Relaxed structures from a DFT study of one Re atom on free-standing monolayer 1H-WS2 with two S vacancies, one in each face and as close as they can be

They can include metastable forms and reference structures, such as a clean host or a free molecule. Learned potentials proposed many of the starting structures, and made any amorphous part.

A slab (ReS52W27, net moment 1 μB), relaxed in r2SCAN+rVV10:
80
Lattice="14.2655 8.2362 0 -14.2655 8.2362 0 0 0 17" pbc="T T F"
S -4.743 2.738 6.739
S -1.541 2.684 6.744
S 1.539 2.684 6.745
S 4.741 2.738 6.739
S -9.528 5.5 6.747
S -6.343 5.49 6.74
S -3.162 5.472 6.74
S -0.001 5.471 6.747
S 3.159 5.472 6.74
S 6.34 5.49 6.74
S 9.526 5.5 6.747
S -11.172 8.227 6.745
S -7.947 8.237 6.74
S -4.756 8.236 6.74
S -1.585 8.235 6.74
S 1.583 8.235 6.74
S 4.754 8.236 6.74
S 7.945 8.237 6.74
S 11.17 8.227 6.745
S -6.341 10.983 6.74
S -3.16 10.999 6.74
S -0.001 10.996 6.739
S 3.158 10.999 6.74
S 6.338 10.983 6.74
S -1.556 13.796 6.744
S 1.554 13.796 6.744
W -1.501 0.866 8.325
W 1.499 0.866 8.325
W -3.156 3.636 8.301
W -0.001 3.63 8.313
W 3.154 3.636 8.301
W -6.337 3.658 8.301
W 6.335 3.658 8.301
W -11.123 6.421 8.313
W -7.934 6.408 8.303
W -4.751 6.399 8.3
W -1.584 6.398 8.303
W 1.582 6.398 8.303
W 4.749 6.399 8.3
W 7.932 6.408 8.303
W 11.121 6.421 8.313
W -9.54 9.15 8.301
W -6.349 9.15 8.3
W 6.347 9.15 8.3
W 9.537 9.15 8.301
W -3.169 9.159 8.3
W -0.001 9.156 8.301
W 3.166 9.159 8.3
W -4.751 11.902 8.303
W -1.573 11.922 8.301
W 1.571 11.922 8.301
W 4.748 11.902 8.303
W -0.001 14.74 8.325
S -4.748 2.741 9.861
S -1.561 2.682 9.881
S 1.559 2.682 9.881
S 4.746 2.74 9.861
S -9.519 5.495 9.866
S -6.341 5.49 9.862
S -3.166 5.474 9.863
S -0.001 5.481 9.866
S 3.163 5.474 9.863
S 6.339 5.49 9.862
S 9.517 5.495 9.866
S -11.163 8.246 9.881
S -7.943 8.239 9.863
S -4.756 8.236 9.859
S -1.586 8.237 9.862
S 1.584 8.237 9.862
S 4.754 8.236 9.859
S 7.941 8.239 9.863
S 11.161 8.246 9.881
S -6.342 10.981 9.862
S -3.16 10.994 9.863
S -0.001 10.991 9.861
S 3.158 10.994 9.863
S 6.34 10.981 9.862
S -1.544 13.78 9.881
S 1.542 13.78 9.881
Re -0.001 -0.001 10.261
